Relaxed structures from a DFT study of the etch step (*Si)Si(OH)3 + H2O(g) + NH3(g) → *SiH + NH3(g) + Si(OH)4(g) (H2O breaking the last Si-Si back bond, with NH3 as the proton's relay; once the site has reacted with 2 H2O) on Si(111), with one H on each top Si atom

They can include metastable forms, forms that only their symmetry keeps from distorting, and reference structures, such as a clean host or a free molecule. Many lattices were held, and may come from another functional. Learned potentials proposed many of the starting structures, and made any amorphous part.

A slab (22 H, 3 O and 54 Si atoms), relaxed in r2SCAN+rVV10 with the first 27 atoms held:
79
Lattice="11.531 0 0 -5.7655 9.9861 0 0 0 30" pbc="T T F"
H 1.922 1.11 6
H 5.765 1.11 6
H 9.609 1.11 6
H 0 4.438 6
H 3.844 4.438 6
H 7.687 4.438 6
H -1.922 7.767 6
H 1.922 7.767 6
H 5.766 7.767 6
Si 1.922 1.11 7.496
Si 5.765 1.11 7.496
Si 9.609 1.11 7.496
Si 0 4.438 7.496
Si 3.844 4.438 7.496
Si 7.687 4.438 7.496
Si -1.922 7.767 7.496
Si 1.922 7.767 7.496
Si 5.766 7.767 7.496
Si 0 0 8.28
Si 3.844 0 8.28
Si 7.687 0 8.28
Si -1.922 3.329 8.28
Si 1.922 3.329 8.28
Si 5.766 3.329 8.28
Si -3.844 6.657 8.28
Si 0 6.657 8.28
Si 3.844 6.657 8.28
Si 7.684 0.007 10.627
Si 11.519 0.006 10.619
Si 1.93 3.327 10.643
Si 5.753 3.33 10.626
Si 9.601 3.337 10.623
Si -3.84 6.66 10.607
Si -1.917 9.941 10.587
Si 0.061 6.625 10.674
Si 3.844 6.653 10.653
Si 3.841 2.153 11.336
Si -0.008 2.226 11.398
Si 7.677 2.23 11.407
Si -1.917 5.563 11.386
Si 5.781 5.559 11.41
Si -3.852 8.88 11.373
Si 0.004 8.868 11.4
Si 3.837 8.881 11.416
Si 1.991 5.506 11.587
Si -0.048 2.248 13.742
Si 3.768 2.176 13.651
Si -1.999 5.608 13.72
Si -3.874 8.935 13.704
Si -0.067 8.973 13.739
Si 7.649 2.267 13.756
H 3.637 3.628 13.85
Si 5.825 5.672 13.754
Si 3.804 8.907 13.764
Si 1.851 5.601 14.042
H 4.58 5.031 14.216
Si 1.873 1.138 14.495
Si 9.564 1.143 14.51
Si 5.703 1.202 14.507
Si -0.145 4.466 14.506
Si 7.661 4.479 14.531
Si -1.968 7.825 14.493
Si 1.827 7.897 14.548
Si 5.769 7.866 14.522
H 1.898 1.089 15.987
H 9.582 1.143 16.007
H 5.689 1.177 16.002
H -0.346 4.344 15.991
H 7.705 4.481 16.025
H -1.975 7.812 15.99
H 5.885 7.957 16.005
H 1.837 8.05 16.037
Si 2.914 5.108 16.124
O 3.482 3.578 16.278
O 4.126 6.118 16.576
H 3.838 6.92 17.024
H 3.828 3.357 17.149
H 0.874 5.059 17.077
O 1.748 5.432 17.237

A slab (27 H, 1 N, 4 O and 54 Si atoms), relaxed in r2SCAN+rVV10 with the first 27 atoms held:
86
Lattice="11.531 0 0 -5.7655 9.9861 0 0 0 30" pbc="T T F"
H 1.922 1.11 6
H 5.765 1.11 6
H 9.609 1.11 6
H 0 4.438 6
H 3.844 4.438 6
H 7.687 4.438 6
H -1.922 7.767 6
H 1.922 7.767 6
H 5.766 7.767 6
Si 1.922 1.11 7.496
Si 5.765 1.11 7.496
Si 9.609 1.11 7.496
Si 0 4.438 7.496
Si 3.844 4.438 7.496
Si 7.687 4.438 7.496
Si -1.922 7.767 7.496
Si 1.922 7.767 7.496
Si 5.766 7.767 7.496
Si 0 0 8.28
Si 3.844 0 8.28
Si 7.687 0 8.28
Si -1.922 3.329 8.28
Si 1.922 3.329 8.28
Si 5.766 3.329 8.28
Si -3.844 6.657 8.28
Si 0 6.657 8.28
Si 3.844 6.657 8.28
Si 7.686 0.007 10.627
Si 11.519 0.004 10.619
Si 1.928 3.332 10.644
Si 5.756 3.332 10.628
Si 9.603 3.336 10.625
Si -3.837 6.66 10.607
Si -1.92 9.949 10.586
Si 0.061 6.627 10.673
Si 3.844 6.651 10.653
Si 3.84 2.161 11.34
Si -0.007 2.223 11.399
Si 7.679 2.23 11.41
Si -1.915 5.562 11.389
Si 5.785 5.561 11.411
Si -3.85 8.88 11.37
Si -0.001 8.872 11.39
Si 3.839 8.879 11.416
Si 1.988 5.511 11.59
Si -0.047 2.242 13.743
Si 3.753 2.178 13.657
Si -1.99 5.604 13.726
Si -3.882 8.923 13.701
Si -0.075 8.978 13.724
Si 7.648 2.266 13.761
Si 5.825 5.662 13.755
Si 3.802 8.896 13.764
H 3.593 3.625 13.878
Si 1.862 5.601 14.043
H 4.591 4.997 14.208
Si 1.867 1.122 14.497
Si 9.563 1.134 14.506
Si 5.695 1.204 14.502
Si -0.133 4.461 14.506
Si 7.667 4.48 14.532
Si -1.969 7.825 14.49
Si 1.812 7.897 14.528
Si 5.764 7.854 14.529
H 1.894 1.076 15.989
H 9.59 1.129 16.008
H 5.68 1.172 16
H -0.336 4.329 15.992
H 7.707 4.48 16.027
H -1.969 7.823 15.988
H 5.91 7.958 16.006
H 1.808 8.062 16.011
Si 2.948 5.168 16.14
O 3.453 3.614 16.314
O 4.154 6.148 16.561
H 0.901 4.994 17.034
H 4.049 3.469 17.057
H 4.005 7.004 17.059
O 1.717 5.481 17.208
H 3.995 9.165 17.353
O 3.85 8.385 17.899
H 2.895 8.434 18.201
H 0.52 8.697 18.202
H 1.175 7.197 18.289
N 1.241 8.146 18.655
H 1.028 8.118 19.645

A slab (27 H, 1 N, 4 O and 54 Si atoms), relaxed in r2SCAN+rVV10 with the first 27 atoms held:
86
Lattice="11.531 0 0 -5.7655 9.9861 0 0 0 30" pbc="T T F"
H 1.922 1.11 6
H 5.765 1.11 6
H 9.609 1.11 6
H 0 4.438 6
H 3.844 4.438 6
H 7.687 4.438 6
H -1.922 7.767 6
H 1.922 7.767 6
H 5.766 7.767 6
Si 1.922 1.11 7.496
Si 5.765 1.11 7.496
Si 9.609 1.11 7.496
Si 0 4.438 7.496
Si 3.844 4.438 7.496
Si 7.687 4.438 7.496
Si -1.922 7.767 7.496
Si 1.922 7.767 7.496
Si 5.766 7.767 7.496
Si 0 0 8.28
Si 3.844 0 8.28
Si 7.687 0 8.28
Si -1.922 3.329 8.28
Si 1.922 3.329 8.28
Si 5.766 3.329 8.28
Si -3.844 6.657 8.28
Si 0 6.657 8.28
Si 3.844 6.657 8.28
Si 7.681 0.008 10.622
Si 11.517 0.015 10.621
Si 5.754 3.326 10.628
Si 9.607 3.33 10.626
Si -3.83 6.655 10.594
Si -1.908 9.968 10.588
Si 1.924 3.339 10.658
Si 0.072 6.613 10.676
Si 3.819 6.646 10.655
Si -3.841 8.88 11.322
Si -0.006 2.228 11.434
Si 3.836 2.18 11.379
Si 7.679 2.228 11.411
Si -1.913 5.557 11.377
Si 5.776 5.564 11.367
Si 0.001 8.86 11.376
Si 3.833 8.88 11.401
Si 1.986 5.5 11.653
Si -3.809 8.936 13.633
Si 3.794 2.149 13.712
Si -1.975 5.579 13.704
Si 5.83 5.673 13.695
Si -0.036 8.927 13.705
Si 3.793 8.91 13.747
Si -0.039 2.266 13.791
Si 7.642 2.253 13.763
H 3.704 3.575 14.077
H 4.551 5.119 14.197
Si 1.916 5.546 14.155
Si 5.814 7.901 14.392
Si 1.873 1.099 14.485
Si 5.727 1.134 14.516
Si 9.568 1.14 14.51
Si 7.657 4.481 14.504
Si -1.945 7.796 14.463
Si 1.841 7.85 14.537
Si -0.133 4.482 14.581
H 5.924 7.93 15.894
H 1.908 0.837 15.957
H 5.734 1.081 16.01
H 9.555 1.111 16.012
H -0.439 4.456 16.042
H 7.668 4.51 16.003
H 4.655 6.602 15.975
H -1.975 7.813 15.96
H 1.759 8.098 16.005
Si 2.851 4.784 16.335
O 1.892 3.37 16.353
O 4.236 3.896 16.633
O 3.967 6.35 16.605
H 2.406 2.617 16.66
H 5.02 4.411 16.839
H 3.68 7.195 17.179
O 1.939 5.588 17.493
H 3.149 9.223 17.571
H 1.185 5.032 17.713
N 3.247 8.34 18.062
H 2.324 8.027 18.344
H 3.805 8.497 18.894

A slab (27 H, 1 N, 4 O and 54 Si atoms), relaxed in r2SCAN+rVV10 with the first 27 atoms held:
86
Lattice="11.531 0 0 -5.7655 9.9861 0 0 0 30" pbc="T T F"
H 1.922 1.11 6
H 5.765 1.11 6
H 9.609 1.11 6
H 0 4.438 6
H 3.844 4.438 6
H 7.687 4.438 6
H -1.922 7.767 6
H 1.922 7.767 6
H 5.766 7.767 6
Si 1.922 1.11 7.496
Si 5.765 1.11 7.496
Si 9.609 1.11 7.496
Si 0 4.438 7.496
Si 3.844 4.438 7.496
Si 7.687 4.438 7.496
Si -1.922 7.767 7.496
Si 1.922 7.767 7.496
Si 5.766 7.767 7.496
Si 0 0 8.28
Si 3.844 0 8.28
Si 7.687 0 8.28
Si -1.922 3.329 8.28
Si 1.922 3.329 8.28
Si 5.766 3.329 8.28
Si -3.844 6.657 8.28
Si 0 6.657 8.28
Si 3.844 6.657 8.28
Si 3.843 0.016 10.618
Si 11.525 0 10.628
Si -1.918 3.324 10.631
Si 1.92 3.349 10.64
Si 5.768 3.324 10.633
Si 0.035 6.636 10.628
Si 3.832 6.638 10.633
Si -3.819 6.657 10.613
Si 1.921 9.979 10.627
Si 0.005 2.216 11.421
Si 3.836 2.229 11.43
Si 7.69 2.211 11.415
Si -1.902 5.546 11.405
Si 5.788 5.556 11.372
Si -3.84 8.879 11.386
Si -0.013 8.867 11.371
Si 3.844 8.859 11.407
Si 1.936 5.541 11.509
Si 5.864 5.57 13.704
Si -3.853 8.852 13.73
Si -0.032 8.888 13.702
Si 3.817 2.117 13.785
Si -0.012 2.237 13.776
Si 7.67 2.201 13.772
Si -1.879 5.531 13.754
Si 3.794 8.84 13.762
Si 2.058 5.462 13.86
H 4.636 4.897 14.171
H 3.657 3.471 14.378
Si 1.824 7.707 14.425
Si 1.879 1.054 14.505
Si 5.758 1.073 14.532
Si 9.601 1.084 14.504
Si 7.736 4.433 14.489
Si 0.051 4.474 14.516
Si -1.927 7.757 14.495
Si 5.767 7.761 14.471
H 3.315 5.488 15.608
H 1.743 7.817 15.929
H 1.885 1.035 16.014
H 5.784 0.999 16.025
H 9.594 1.053 16.015
H -0.033 4.432 16.014
H 7.716 4.458 15.999
H -1.92 7.784 15.994
H 5.853 7.765 15.974
O 3.735 5.659 16.525
H 6.051 3.962 16.735
H 3.653 8.773 16.807
H 2.639 2.684 17.044
H 3.713 7.072 17.069
O 5.305 3.544 17.186
N 3.732 8.057 17.534
Si 3.986 4.41 17.552
O 2.741 3.386 17.699
H 4.61 8.168 18.035
H 2.946 8.133 18.174
O 4.123 5.256 18.954
H 4.264 4.738 19.749

A slab (27 H, 1 N, 4 O and 54 Si atoms), relaxed in r2SCAN+rVV10 with the first 27 atoms held:
86
Lattice="11.531 0 0 -5.7655 9.9861 0 0 0 30" pbc="T T F"
H 1.922 1.11 6
H 5.765 1.11 6
H 9.609 1.11 6
H 0 4.438 6
H 3.844 4.438 6
H 7.687 4.438 6
H -1.922 7.767 6
H 1.922 7.767 6
H 5.766 7.767 6
Si 1.922 1.11 7.496
Si 5.765 1.11 7.496
Si 9.609 1.11 7.496
Si 0 4.438 7.496
Si 3.844 4.438 7.496
Si 7.687 4.438 7.496
Si -1.922 7.767 7.496
Si 1.922 7.767 7.496
Si 5.766 7.767 7.496
Si 0 0 8.28
Si 3.844 0 8.28
Si 7.687 0 8.28
Si -1.922 3.329 8.28
Si 1.922 3.329 8.28
Si 5.766 3.329 8.28
Si -3.844 6.657 8.28
Si 0 6.657 8.28
Si 3.844 6.657 8.28
Si 3.841 0.003 10.626
Si 11.527 0.002 10.627
Si -1.915 3.327 10.629
Si 1.921 3.348 10.636
Si 5.764 3.323 10.631
Si 0.032 6.64 10.627
Si 3.831 6.649 10.631
Si -3.826 6.656 10.616
Si 1.922 9.982 10.627
Si 0.008 2.218 11.417
Si 3.834 2.221 11.42
Si 7.69 2.217 11.407
Si -1.902 5.55 11.404
Si 5.779 5.554 11.373
Si -3.848 8.872 11.402
Si -0.004 8.866 11.388
Si 3.845 8.87 11.409
Si 1.937 5.545 11.493
Si 5.865 5.584 13.706
Si -0.013 8.865 13.73
Si 3.799 2.11 13.771
Si -0.007 2.239 13.768
Si 7.687 2.218 13.761
Si -1.874 5.539 13.752
Si 2.059 5.481 13.835
Si -3.861 8.849 13.753
Si 3.796 8.865 13.76
H 4.659 4.883 14.195
H 3.66 3.473 14.346
Si 1.872 1.051 14.526
Si 5.764 1.079 14.478
Si 9.608 1.103 14.515
Si 7.738 4.448 14.485
Si 0.062 4.479 14.496
Si 1.866 7.715 14.465
Si -1.927 7.759 14.508
Si 5.743 7.771 14.492
H 3.263 5.333 15.62
H 1.889 1.045 16.025
H 5.792 0.996 15.988
H 9.596 1.111 16.015
H -0.012 4.447 15.999
H 7.72 4.486 15.99
H 5.747 7.733 16.001
H -1.909 7.782 16.006
H 1.873 7.788 15.973
N 3.712 5.378 16.611
H 4.45 6.085 16.617
H 5.107 2.269 16.841
H 4.127 4.458 16.863
H 7.927 3.063 17.288
H 2.994 5.638 17.281
O 4.965 3.037 17.419
O 7.567 2.802 18.144
Si 6.101 3.355 18.559
O 5.915 4.974 18.672
H 6.314 5.403 19.432
O 5.766 2.712 20.014
H 6.229 1.905 20.249

A slab (27 H, 1 N, 4 O and 54 Si atoms), relaxed in r2SCAN+rVV10 with the first 27 atoms held:
86
Lattice="11.531 0 0 -5.7655 9.9861 0 0 0 30" pbc="T T F"
H 1.922 1.11 6
H 5.765 1.11 6
H 9.609 1.11 6
H 0 4.438 6
H 3.844 4.438 6
H 7.687 4.438 6
H -1.922 7.767 6
H 1.922 7.767 6
H 5.766 7.767 6
Si 1.922 1.11 7.496
Si 5.765 1.11 7.496
Si 9.609 1.11 7.496
Si 0 4.438 7.496
Si 3.844 4.438 7.496
Si 7.687 4.438 7.496
Si -1.922 7.767 7.496
Si 1.922 7.767 7.496
Si 5.766 7.767 7.496
Si 0 0 8.28
Si 3.844 0 8.28
Si 7.687 0 8.28
Si -1.922 3.329 8.28
Si 1.922 3.329 8.28
Si 5.766 3.329 8.28
Si -3.844 6.657 8.28
Si 0 6.657 8.28
Si 3.844 6.657 8.28
Si 3.839 0.012 10.622
Si -1.916 3.324 10.628
Si 1.922 3.337 10.637
Si 5.769 3.332 10.639
Si 0.001 6.658 10.61
Si 3.848 6.655 10.638
Si 7.689 6.652 10.621
Si 1.93 9.982 10.628
Si 5.761 9.981 10.629
Si 0.006 2.213 11.415
Si 3.844 2.227 11.43
Si 7.692 2.215 11.413
Si -1.913 5.546 11.394
Si 5.774 5.549 11.434
Si 1.913 5.561 11.418
Si -3.843 8.872 11.398
Si -0.004 8.877 11.377
Si 3.846 8.87 11.437
Si -1.883 5.539 13.736
Si -3.857 8.835 13.74
Si 0.008 8.85 13.708
Si 3.831 2.071 13.779
Si 0.012 2.205 13.765
Si 7.7 2.213 13.765
Si 1.837 5.616 13.765
Si 5.881 5.587 13.786
Si 3.845 8.858 13.798
H 3.038 4.943 14.269
H 3.805 3.388 14.437
H 4.755 4.84 14.358
Si 1.897 1.031 14.527
Si 5.793 1.047 14.485
Si 9.62 1.1 14.527
Si -0.002 4.423 14.529
Si 7.761 4.438 14.509
Si -1.912 7.758 14.496
Si 1.897 7.797 14.555
Si 5.778 7.77 14.568
H 1.901 1.028 16.024
H 5.808 0.96 15.987
H 9.614 1.131 16.025
H -0.037 4.429 16.025
H 7.821 4.469 16.003
H -1.897 7.764 15.992
H 1.77 7.895 16.036
H 5.862 7.832 16.055
H 5.22 2.476 16.801
H 3.966 5.018 16.797
N 3.655 5.987 16.802
O 5.233 3.353 17.203
H 8.133 2.881 17.324
H 2.745 5.996 17.254
H 4.294 6.457 17.437
O 7.69 2.765 18.17
Si 6.299 3.586 18.416
O 6.422 5.21 18.44
H 6.815 5.594 19.227
O 5.778 3.088 19.877
H 6.121 2.249 20.188

A slab (27 H, 1 N, 4 O and 54 Si atoms), relaxed in r2SCAN+rVV10 with the first 27 atoms held:
86
Lattice="11.531 0 0 -5.7655 9.9861 0 0 0 30" pbc="T T F"
H 1.922 1.11 6
H 5.765 1.11 6
H 9.609 1.11 6
H 0 4.438 6
H 3.844 4.438 6
H 7.687 4.438 6
H -1.922 7.767 6
H 1.922 7.767 6
H 5.766 7.767 6
Si 1.922 1.11 7.496
Si 5.765 1.11 7.496
Si 9.609 1.11 7.496
Si 0 4.438 7.496
Si 3.844 4.438 7.496
Si 7.687 4.438 7.496
Si -1.922 7.767 7.496
Si 1.922 7.767 7.496
Si 5.766 7.767 7.496
Si 0 0 8.28
Si 3.844 0 8.28
Si 7.687 0 8.28
Si -1.922 3.329 8.28
Si 1.922 3.329 8.28
Si 5.766 3.329 8.28
Si -3.844 6.657 8.28
Si 0 6.657 8.28
Si 3.844 6.657 8.28
Si 7.685 0.006 10.627
Si 11.52 0.005 10.619
Si 1.93 3.33 10.644
Si 5.754 3.331 10.628
Si 9.602 3.336 10.624
Si -3.838 6.659 10.607
Si -1.921 9.946 10.585
Si 0.062 6.624 10.673
Si 3.846 6.652 10.653
Si 3.84 2.157 11.342
Si -0.007 2.224 11.398
Si 7.678 2.229 11.409
Si -1.915 5.562 11.388
Si 5.784 5.559 11.412
Si -3.851 8.879 11.371
Si -0.001 8.87 11.387
Si 3.839 8.88 11.417
Si 1.992 5.509 11.59
Si -0.046 2.243 13.742
Si 3.756 2.177 13.659
Si -1.993 5.601 13.724
Si -3.882 8.924 13.702
Si -0.076 8.977 13.721
Si 7.647 2.266 13.76
Si 5.822 5.662 13.757
Si 3.803 8.897 13.766
H 3.606 3.625 13.875
Si 1.86 5.603 14.044
H 4.583 5.004 14.209
Si 1.868 1.123 14.499
Si 9.563 1.136 14.504
Si 5.697 1.201 14.503
Si -0.135 4.461 14.506
Si 7.664 4.48 14.534
Si -1.969 7.823 14.488
Si 1.811 7.899 14.526
Si 5.766 7.853 14.53
H 1.891 1.075 15.991
H 9.583 1.14 16.006
H 5.686 1.165 16.001
H -0.339 4.33 15.991
H 7.707 4.479 16.029
H -1.964 7.819 15.986
H 5.909 7.955 16.007
H 1.805 8.065 16.008
Si 2.934 5.172 16.144
O 3.421 3.613 16.318
O 4.146 6.146 16.566
H 4.006 7.012 17.049
H 3.964 3.447 17.095
H 0.895 5.002 17.052
O 1.706 5.501 17.212
H 3.994 9.183 17.282
O 3.867 8.42 17.856
H 2.92 8.472 18.178
H 0.546 8.73 18.194
H 1.198 7.23 18.281
N 1.265 8.179 18.648
H 1.048 8.15 19.638

A slab (27 H, 1 N, 4 O and 54 Si atoms), relaxed in r2SCAN+rVV10 with the first 27 atoms held:
86
Lattice="11.531 0 0 -5.7655 9.9861 0 0 0 30" pbc="T T F"
H 1.922 1.11 6
H 5.765 1.11 6
H 9.609 1.11 6
H 0 4.438 6
H 3.844 4.438 6
H 7.687 4.438 6
H -1.922 7.767 6
H 1.922 7.767 6
H 5.766 7.767 6
Si 1.922 1.11 7.496
Si 5.765 1.11 7.496
Si 9.609 1.11 7.496
Si 0 4.438 7.496
Si 3.844 4.438 7.496
Si 7.687 4.438 7.496
Si -1.922 7.767 7.496
Si 1.922 7.767 7.496
Si 5.766 7.767 7.496
Si 0 0 8.28
Si 3.844 0 8.28
Si 7.687 0 8.28
Si -1.922 3.329 8.28
Si 1.922 3.329 8.28
Si 5.766 3.329 8.28
Si -3.844 6.657 8.28
Si 0 6.657 8.28
Si 3.844 6.657 8.28
Si 7.687 0.004 10.627
Si 11.519 0.003 10.62
Si 1.927 3.335 10.643
Si 5.761 3.336 10.626
Si 9.598 3.336 10.624
Si -3.837 6.663 10.608
Si -1.917 9.95 10.587
Si 0.062 6.621 10.672
Si 3.844 6.649 10.654
Si 3.843 2.168 11.331
Si -0.009 2.224 11.392
Si 7.678 2.225 11.413
Si -1.917 5.561 11.388
Si 5.786 5.563 11.414
Si -3.849 8.883 11.375
Si 0 8.866 11.385
Si 3.84 8.877 11.42
Si 1.989 5.509 11.598
Si 3.779 2.161 13.644
Si -0.054 2.244 13.734
Si -2.004 5.593 13.723
Si -3.879 8.906 13.709
Si -0.066 8.959 13.717
Si 7.645 2.259 13.765
Si 5.816 5.655 13.758
Si 3.803 8.889 13.771
H 3.626 3.596 13.936
Si 1.869 5.586 14.054
H 4.566 5.007 14.194
Si 1.869 1.12 14.462
Si 9.563 1.129 14.506
Si 5.704 1.176 14.509
Si -0.138 4.462 14.497
Si 7.655 4.471 14.541
Si -1.96 7.813 14.49
Si 5.764 7.844 14.539
Si 1.816 7.882 14.533
H 1.911 1.127 15.966
H 5.678 1.142 16.003
H 9.592 1.14 16.007
H -0.342 4.321 15.983
H 7.703 4.476 16.034
H -1.955 7.809 15.987
H 5.919 7.954 16.014
H 1.798 8.063 16.013
Si 2.939 5.154 16.179
H 2.932 2.907 16.399
O 3.532 3.657 16.472
O 4.136 6.171 16.508
H 0.847 5.079 16.995
H 4.005 7.018 17.028
O 1.689 5.5 17.21
H 3.992 9.182 17.284
O 3.885 8.41 17.85
H 2.946 8.454 18.199
H 0.58 8.714 18.285
H 1.229 7.21 18.36
N 1.315 8.162 18.714
H 1.139 8.145 19.712

A slab (27 H, 1 N, 4 O and 54 Si atoms), relaxed in r2SCAN+rVV10 with the first 27 atoms held:
86
Lattice="11.531 0 0 -5.7655 9.9861 0 0 0 30" pbc="T T F"
H 1.922 1.11 6
H 5.765 1.11 6
H 9.609 1.11 6
H 0 4.438 6
H 3.844 4.438 6
H 7.687 4.438 6
H -1.922 7.767 6
H 1.922 7.767 6
H 5.766 7.767 6
Si 1.922 1.11 7.496
Si 5.765 1.11 7.496
Si 9.609 1.11 7.496
Si 0 4.438 7.496
Si 3.844 4.438 7.496
Si 7.687 4.438 7.496
Si -1.922 7.767 7.496
Si 1.922 7.767 7.496
Si 5.766 7.767 7.496
Si 0 0 8.28
Si 3.844 0 8.28
Si 7.687 0 8.28
Si -1.922 3.329 8.28
Si 1.922 3.329 8.28
Si 5.766 3.329 8.28
Si -3.844 6.657 8.28
Si 0 6.657 8.28
Si 3.844 6.657 8.28
Si 7.686 0.008 10.628
Si 11.519 0.007 10.62
Si -1.927 3.338 10.623
Si 1.928 3.329 10.642
Si 5.755 3.333 10.626
Si -3.841 6.66 10.609
Si -1.918 9.941 10.585
Si 0.062 6.623 10.673
Si 3.842 6.652 10.654
Si 3.841 2.155 11.328
Si -0.008 2.226 11.403
Si 7.679 2.232 11.405
Si -1.917 5.563 11.388
Si 5.779 5.561 11.417
Si -3.852 8.881 11.371
Si 0.003 8.868 11.395
Si 3.839 8.881 11.419
Si 1.989 5.507 11.591
Si 3.765 2.186 13.641
Si -0.053 2.26 13.747
Si -1.987 5.597 13.722
Si -3.879 8.938 13.702
Si -0.065 8.973 13.734
Si 7.655 2.272 13.754
H 3.644 3.639 13.834
Si 5.828 5.676 13.763
Si 3.806 8.905 13.769
Si 1.845 5.591 14.042
H 4.584 5.034 14.232
Si 1.872 1.144 14.485
Si 9.564 1.142 14.513
Si 5.703 1.209 14.485
Si -0.144 4.466 14.546
Si 7.665 4.484 14.533
Si -1.971 7.822 14.476
Si 1.827 7.885 14.529
Si 5.769 7.869 14.537
H 1.914 1.094 15.981
H 9.572 1.143 16.01
H 5.683 1.202 15.985
H -0.323 4.356 16.021
H 7.711 4.48 16.028
H -1.983 7.812 15.978
H 1.828 8.04 16.016
H 5.911 7.975 16.015
Si 2.932 5.11 16.118
O 3.546 3.591 16.272
O 4.084 6.22 16.49
H 3.259 3.16 17.083
H 3.781 6.885 17.13
O 1.743 5.246 17.242
H -0.27 8.281 17.393
H 0.37 9.765 17.508
H 1.879 6.013 17.836
N 0.21 8.909 18.033
H 1.687 8.122 18.43
O 2.5 7.538 18.547
H -0.452 9.133 18.769
H 2.743 7.586 19.475

A slab (27 H, 1 N, 4 O and 54 Si atoms), relaxed in r2SCAN+rVV10 with the first 27 atoms held:
86
Lattice="11.531 0 0 -5.7655 9.9861 0 0 0 30" pbc="T T F"
H 1.922 1.11 6
H 5.765 1.11 6
H 9.609 1.11 6
H 0 4.438 6
H 3.844 4.438 6
H 7.687 4.438 6
H -1.922 7.767 6
H 1.922 7.767 6
H 5.766 7.767 6
Si 1.922 1.11 7.496
Si 5.765 1.11 7.496
Si 9.609 1.11 7.496
Si 0 4.438 7.496
Si 3.844 4.438 7.496
Si 7.687 4.438 7.496
Si -1.922 7.767 7.496
Si 1.922 7.767 7.496
Si 5.766 7.767 7.496
Si 0 0 8.28
Si 3.844 0 8.28
Si 7.687 0 8.28
Si -1.922 3.329 8.28
Si 1.922 3.329 8.28
Si 5.766 3.329 8.28
Si -3.844 6.657 8.28
Si 0 6.657 8.28
Si 3.844 6.657 8.28
Si 7.675 0.003 10.624
Si 11.514 0.007 10.622
Si 5.762 3.336 10.624
Si 9.602 3.326 10.627
Si -3.802 6.675 10.584
Si 3.843 6.65 10.645
Si -1.929 9.978 10.607
Si 1.919 3.341 10.655
Si 0.065 6.621 10.673
Si 5.82 5.582 11.325
Si -0.007 2.222 11.423
Si 3.836 2.203 11.392
Si 7.674 2.221 11.412
Si -1.908 5.551 11.387
Si -3.859 8.877 11.376
Si -0.015 8.866 11.379
Si 3.83 8.879 11.405
Si 1.992 5.514 11.612
Si 5.776 5.604 13.637
Si 3.759 2.089 13.727
Si -2.008 5.549 13.72
Si -3.92 8.837 13.712
Si -0.08 8.913 13.708
Si 3.772 8.899 13.75
Si -0.044 2.243 13.775
Si 7.634 2.229 13.765
H 4.476 4.949 13.846
Si 1.881 5.589 14.081
H 3.629 3.477 14.222
Si 1.831 1.029 14.498
Si 5.714 1.113 14.523
Si 9.563 1.128 14.518
Si -0.127 4.466 14.547
Si 7.607 4.452 14.501
Si -1.982 7.769 14.476
Si 5.689 7.766 14.484
Si 1.812 7.883 14.551
H 1.862 0.908 15.988
H 5.71 1.068 16.019
H 9.569 1.115 16.015
H -0.313 4.408 16.025
H 7.627 4.497 15.996
H 5.736 7.734 15.982
H -1.979 7.778 15.977
H 1.783 8.149 16.015
Si 2.892 4.894 16.171
O 4.524 4.764 16.329
H 2.875 2.692 16.627
O 2.259 3.431 16.605
H 4.925 5.496 16.81
O 2.432 6.013 17.233
H -0.699 6.68 17.361
H 1.482 6.221 17.459
H 0.634 3.414 18.035
O -0.04 6.398 18.005
H -0.972 3.153 18.19
H -0.244 5.442 18.219
N -0.199 3.707 18.544
H -0.071 3.457 19.518

A slab (20 H and 53 Si atoms), relaxed in r2SCAN+rVV10 with the first 27 atoms held:
73
Lattice="11.531 0 0 -5.7655 9.9861 0 0 0 30" pbc="T T F"
H 1.922 1.11 6
H 5.765 1.11 6
H 9.609 1.11 6
H 0 4.438 6
H 3.844 4.438 6
H 7.687 4.438 6
H -1.922 7.767 6
H 1.922 7.767 6
H 5.766 7.767 6
Si 1.922 1.11 7.496
Si 5.765 1.11 7.496
Si 9.609 1.11 7.496
Si 0 4.438 7.496
Si 3.844 4.438 7.496
Si 7.687 4.438 7.496
Si -1.922 7.767 7.496
Si 1.922 7.767 7.496
Si 5.766 7.767 7.496
Si 0 0 8.28
Si 3.844 0 8.28
Si 7.687 0 8.28
Si -1.922 3.329 8.28
Si 1.922 3.329 8.28
Si 5.766 3.329 8.28
Si -3.844 6.657 8.28
Si 0 6.657 8.28
Si 3.844 6.657 8.28
Si 7.687 0.003 10.633
Si 1.931 3.299 10.622
Si 5.763 3.331 10.634
Si 9.606 3.327 10.633
Si -3.813 6.643 10.632
Si 0.025 6.642 10.616
Si 3.874 6.664 10.622
Si -5.753 9.979 10.629
Si -1.894 9.967 10.632
Si 1.968 5.521 11.349
Si -0.003 2.212 11.413
Si 3.847 2.201 11.412
Si 7.682 2.221 11.42
Si 5.783 5.555 11.413
Si -3.824 8.866 11.404
Si 3.848 8.882 11.414
Si -1.895 5.531 11.455
Si 0.027 8.861 11.454
H 0.158 6.566 13.061
Si 1.38 5.86 13.586
Si -3.802 8.853 13.748
Si -0.011 2.179 13.764
Si 3.766 2.172 13.755
Si 7.646 2.242 13.77
Si -1.965 5.507 13.833
Si 5.766 5.64 13.756
Si 0.015 8.933 13.833
Si 3.873 8.905 13.764
H 3.594 3.554 14.266
H 4.482 5.099 14.265
Si 1.892 1.048 14.529
Si 9.574 1.129 14.526
Si 5.805 7.824 14.53
Si 5.717 1.171 14.557
Si -0.063 4.347 14.612
Si 7.609 4.449 14.557
Si -1.893 7.75 14.562
Si 1.97 7.866 14.613
H 1.898 1.048 16.024
H 9.591 1.12 16.021
H 5.807 7.82 16.025
H 5.732 1.196 16.052
H 0.02 4.32 16.102
H 7.594 4.423 16.052
H -1.961 7.789 16.057
H 2.034 7.807 16.102
